Relaxed crystal structures

Hg2InBi5 (Cm), relaxed in r2SCAN+rVV10:
{"group": "Cm", "cell": {"a": 9.589, "b": 8.784, "c": 7.153, "beta": 126.98}, "sites": [["Hg", "2a", 0, 0, 0], ["Hg", "2a", 0.4959, 0, 0.4869], ["In", "2a", 0.0993, 0, 0.4683], ["Bi", "2a", 0.4136, 0, -0.0037], ["Bi", "4b", 0.1934, 0.2801, 0.9496], ["Bi", "4b", 0.3131, 0.3159, 0.4768]]}

Cs2LiInBi2 (P-4m2), relaxed in r2SCAN+rVV10:
{"group": "P-4m2", "cell": {"a": 4.988, "c": 9.002}, "sites": [["In", "1a", 0, 0, 0], ["Li", "1b", 0.5, 0.5, 0], ["Bi", "2g", 0, 0.5, 0.1892], ["Cs", "2g", 0, 0.5, 0.6498]]}

CsInBi (P4/nmm), relaxed in r2SCAN+rVV10:
{"group": "P4/nmm", "origin": 1, "cell": {"a": 5.463, "c": 8.417}, "sites": [["In", "2a", 0, 0, 0], ["Bi", "2c", 0, 0.5, 0.1798], ["Cs", "2c", 0, 0.5, 0.6653]]}

CsCdBi (P4/nmm), relaxed in r2SCAN+rVV10:
{"group": "P4/nmm", "origin": 1, "cell": {"a": 5.041, "c": 8.94}, "sites": [["Cd", "2a", 0, 0, 0], ["Bi", "2c", 0, 0.5, 0.1914], ["Cs", "2c", 0, 0.5, 0.6559]]}

Rb2Ti3InBi4 (R-3m), relaxed in r2SCAN+rVV10:
{"group": "R-3m", "cell": {"a": 5.959, "c": 29.697}, "sites": [["In", "3a", 0, 0, 0], ["Ti", "9e", 0.5, 0, 0], ["Bi", "6c", 0, 0, 0.4125], ["Bi", "6c", 0, 0, 0.2546], ["Rb", "6c", 0, 0, 0.1257]]}

Rb2Ti3InBi4 (R-3m), relaxed in PBEsol:
{"group": "R-3m", "cell": {"a": 5.865, "c": 30.211}, "sites": [["In", "3a", 0, 0, 0], ["Ti", "9e", 0.5, 0, 0], ["Bi", "6c", 0, 0, 0.4115], ["Bi", "6c", 0, 0, 0.2555], ["Rb", "6c", 0, 0, 0.1259]]}

Rb2NaInBi2 (Ibam), relaxed in r2SCAN+rVV10:
{"group": "Ibam", "cell": {"a": 7.336, "b": 16.797, "c": 7.371}, "sites": [["Rb", "8j", 0.2386, 0.1693, 0], ["Na", "4a", 0, 0, 0.25], ["In", "4b", 0.5, 0, 0.25], ["Bi", "8j", 0.2224, 0.3978, 0]]}

Cs2ZnInBi2 (Ibam), relaxed in r2SCAN+rVV10:
{"group": "Ibam", "cell": {"a": 7.309, "b": 17.062, "c": 7.319}, "sites": [["Cs", "8j", 0.2564, 0.1677, 0], ["Zn", "4a", 0, 0, 0.25], ["In", "4b", 0.5, 0, 0.25], ["Bi", "8j", 0.273, 0.4107, 0]]}

Cs2HgInBi2 (Ibam), relaxed in r2SCAN+rVV10:
{"group": "Ibam", "cell": {"a": 7.624, "b": 16.828, "c": 7.537}, "sites": [["Cs", "8j", 0.224, 0.1624, 0], ["Hg", "4a", 0, 0, 0.25], ["In", "4b", 0.5, 0, 0.25], ["Bi", "8j", 0.2284, 0.4059, 0]]}

Cs2CdZnBi2 (Ibam), relaxed in r2SCAN+rVV10:
{"group": "Ibam", "cell": {"a": 7.025, "b": 17.665, "c": 7.006}, "sites": [["Cs", "8j", 0.2586, 0.1715, 0], ["Zn", "4a", 0, 0, 0.25], ["Cd", "4b", 0.5, 0, 0.25], ["Bi", "8j", 0.2682, 0.4089, 0]]}

Cs2CuInBi2 (Ibam), relaxed in r2SCAN+rVV10:
{"group": "Ibam", "cell": {"a": 6.927, "b": 17.707, "c": 7.013}, "sites": [["Cs", "8j", 0.2561, 0.1713, 0], ["Cu", "4a", 0, 0, 0.25], ["In", "4b", 0.5, 0, 0.25], ["Bi", "8j", 0.2731, 0.4118, 0]]}

Cs2CuInBi2 (Ibam), relaxed in PBEsol:
{"group": "Ibam", "cell": {"a": 6.909, "b": 17.717, "c": 6.994}, "sites": [["Cs", "8j", 0.2588, 0.1677, 0], ["Cu", "4a", 0, 0, 0.25], ["In", "4b", 0.5, 0, 0.25], ["Bi", "8j", 0.2773, 0.4126, 0]]}

Cs2InBi3 (R3m), relaxed in r2SCAN+rVV10:
{"group": "R3m", "cell": {"a": 6.959, "c": 15.984}, "sites": [["In", "3a", 0, 0, 0], ["Bi", "9b", 0.8258, 0.1742, 0.1623], ["Cs", "3a", 0, 0, 0.3706], ["Cs", "3a", 0, 0, 0.6172]]}

Cs3Zn2InBi3 (Pmmn), relaxed in r2SCAN+rVV10:
{"group": "Pmmn", "origin": 1, "cell": {"a": 15.247, "b": 5.103, "c": 8.556}, "sites": [["In", "2a", 0, 0, 0.9941], ["Zn", "4f", 0.3341, 0, 0.0023], ["Bi", "2b", 0, 0.5, 0.18], ["Bi", "4f", 0.1727, 0, 0.8234], ["Cs", "2b", 0, 0.5, 0.6605], ["Cs", "4f", 0.1685, 0, 0.3324]]}

Cs2ZnInBi2 (P3m1), relaxed in r2SCAN+rVV10:
{"group": "P3m1", "cell": {"a": 4.753, "c": 12.439}, "sites": [["Zn", "1b", "1/3", "2/3", 0], ["Bi", "1c", "2/3", "1/3", 0], ["Cs", "1a", 0, 0, 0.2381], ["Bi", "1b", "1/3", "2/3", 0.4639], ["In", "1c", "2/3", "1/3", 0.5466], ["Cs", "1a", 0, 0, 0.7627]]}

Cs2ZnInBi2 (P-4m2), relaxed in r2SCAN+rVV10:
{"group": "P-4m2", "cell": {"a": 5.198, "c": 8.5}, "sites": [["In", "1a", 0, 0, 0], ["Zn", "1b", 0.5, 0.5, 0], ["Bi", "2g", 0, 0.5, 0.1798], ["Cs", "2g", 0, 0.5, 0.6666]]}
